Relaxed surfaces of InSe4Mg4As (R3m)

Miller indices refer to the conventional cell with roughly a = 4.2 Å, c = 51.8 Å. A slab's termination, or an adsorbate's site, needn't be the most stable one. Unless it was free, the lattice is the bulk crystal's, which may come from another functional.

A (11-20) slab (5 As, 5 In, 20 Mg and 20 Se atoms), relaxed in r2SCAN:
50
Lattice="7.3519 0 0 2.4506 17.2324 0 0 0 22.8292" pbc="T T F"
As 7.174 16.477 6.821
Se 7.269 2.672 7.089
Se 2.562 6.049 7.094
Se 7.252 9.497 7.077
Se 2.547 12.938 7.075
In 6.983 0.12 7.597
Mg 7.735 7.132 7.621
Mg 2.078 10.571 7.628
Mg 7.715 14.06 7.589
Mg 2.141 3.667 7.652
Mg 3.688 6.847 9.234
Mg 6.129 10.267 9.229
Mg 3.698 13.627 9.234
In 6.219 17.105 9.174
Se 3.72 2.616 9.323
Mg 6.161 3.471 9.255
Se 6.158 6.045 9.304
Se 3.662 9.44 9.285
Se 6.18 12.86 9.274
As 3.731 16.28 9.265
Se 7.375 2.638 11.415
Mg 2.487 3.452 11.415
Se 2.484 6.041 11.415
Mg 7.375 6.88 11.415
Se 7.336 9.46 11.415
Mg 2.46 10.254 11.415
Se 2.496 12.833 11.415
Mg 7.381 13.661 11.415
As 7.366 16.315 11.415
In 2.499 17.134 11.415
Se 3.72 2.616 13.506
Se 6.158 6.045 13.525
Se 3.662 9.44 13.544
Mg 6.161 3.471 13.574
Mg 3.688 6.847 13.595
Mg 6.129 10.267 13.6
Se 6.18 12.86 13.555
Mg 3.698 13.627 13.596
As 3.731 16.28 13.565
In 6.219 17.105 13.655
In 6.983 0.12 15.233
Mg 2.141 3.667 15.178
Mg 7.735 7.132 15.209
Mg 2.078 10.571 15.201
Mg 7.715 14.06 15.241
Se 7.269 2.672 15.74
Se 2.562 6.049 15.735
Se 7.252 9.497 15.752
Se 2.547 12.938 15.754
As 7.174 16.477 16.008

A (10-11) slab (3 As, 3 In, 12 Mg and 12 Se atoms), relaxed in r2SCAN with the first 10 atoms held:
30
Lattice="4.2446 0 0 -2.1223 17.2759 0 0 0 23.8063" pbc="T T F"
As 2.122 16.589 10.837
Mg 2.122 13.959 11.024
Se 2.122 9.737 11.324
Mg 2.122 7.175 11.506
Se 2.122 2.964 11.806
In 2.122 0.255 11.998
Se 0 13.215 12.305
Mg 0 10.652 12.487
Se 0 6.432 12.787
Mg 0 3.868 12.97
As -0.003 16.519 6.99
Se 0.001 9.566 7.569
Mg 0.001 14.181 7.907
Se -0.002 2.797 8.08
In -0.003 0.165 8.193
Mg 0 7.25 8.325
Mg 2.123 10.353 8.728
Se 2.123 12.96 8.661
Mg 2.12 3.49 9.198
Se 2.123 6.137 9.16
As 0 16.78 14.576
Mg 0 14.092 14.764
Se 0 10.028 15.008
Mg 0 7.442 15.204
In 0 0.538 15.508
Se 0 3.245 15.554
Mg 2.122 11.238 15.626
Mg 2.122 4.545 16.052
Se 2.122 13.623 16.109
Se 2.122 6.906 16.542

A (10-14) slab (3 As, 3 In, 12 Mg and 12 Se atoms), relaxed in r2SCAN with the first 14 atoms held:
30
Lattice="4.2446 0 0 0 17.9158 0 0 0 26.1026" pbc="T T F"
Se 0 2.607 10.907
Se 2.122 6.202 11.158
Mg 2.122 14.214 11.427
In 0 17.91 11.65
Mg 2.122 3.73 11.861
Se 2.122 10.143 12.585
Se 0 13.748 12.834
Mg 2.122 7.673 13.288
Mg 0 11.277 13.536
As 0 17.756 14.241
Se 2.122 3.612 14.443
Se 0 7.208 14.694
Mg 0 15.22 14.963
In 2.122 1 15.186
As 0 15.925 6.826
Mg 0 13.743 8.193
In 2.122 16.503 8.173
Se 0 9.274 8.933
Se 2.122 12.798 9.243
Mg 2.122 10.249 9.958
Mg 0 7.172 10.168
As 2.122 16.723 10.78
Mg 0 4.74 15.471
Se 0 11.137 16.12
Se 2.122 14.93 16.355
Mg 2.122 12.478 16.461
Mg 0 8.59 16.954
Se 0 4.422 17.964
Mg 2.122 5.774 18.259
Se 2.122 8.254 18.281

A (01-12) slab (6 As, 6 In, 24 Mg and 24 Se atoms), relaxed in r2SCAN with the first 20 atoms held:
60
Lattice="8.4892 0 0 0 17.4058 0 0 0 24.6488" pbc="T T F"
In 2.122 16.882 10.809
In 6.367 16.882 10.809
Se 2.122 2.165 11.192
Se 6.367 2.165 11.192
Mg 2.122 6.345 11.786
Mg 6.367 6.345 11.786
Se 2.122 8.888 12.148
Se 6.367 8.888 12.148
Mg 0 2.804 12.52
Mg 4.245 2.804 12.52
Mg 2.122 13.078 12.744
Mg 6.367 13.078 12.744
Se 0 5.349 12.882
Se 4.245 5.349 12.882
As 2.122 15.689 13.115
As 6.367 15.689 13.115
Mg 0 9.538 13.478
Mg 4.245 9.538 13.478
Se 0 12.081 13.839
Se 4.245 12.081 13.839
In 3.887 0.273 6.96
In 0.947 0.402 7.354
Se 0.03 2.842 7.467
Se 4.243 2.874 7.464
Se 0.001 9.548 8.424
Se 4.262 9.531 8.418
Mg 4.284 7.106 8.689
Mg 8.471 7.124 8.699
Mg 6.371 3.181 8.793
Mg 2.152 3.341 8.828
Se 6.383 5.812 9.246
Se 2.129 5.903 9.246
As 8.461 16.311 9.341
As 4.263 16.357 9.339
Mg 0.035 13.792 9.636
Mg 4.25 13.841 9.641
Mg 2.136 9.97 9.754
Mg 6.372 9.997 9.769
Se 2.15 12.563 10.184
Se 6.376 12.597 10.188
In 0.043 16.231 14.55
In 4.202 16.23 14.553
Se 0.003 1.601 14.832
Se 4.245 1.603 14.831
Mg 4.27 5.775 15.487
Mg 8.467 5.777 15.486
Mg 2.125 2.696 15.713
Mg 6.369 2.685 15.696
Se 4.307 8.374 15.779
Se 8.43 8.376 15.78
Mg 0.157 12.533 16.494
Mg 4.092 12.544 16.493
Se 6.369 4.921 16.644
Se 2.124 4.967 16.604
Mg 6.367 9.612 16.629
Mg 2.125 9.295 16.66
As 0.959 15.129 16.761
As 3.316 15.149 16.787
Se 6.368 11.907 17.477
Se 2.127 11.472 17.71
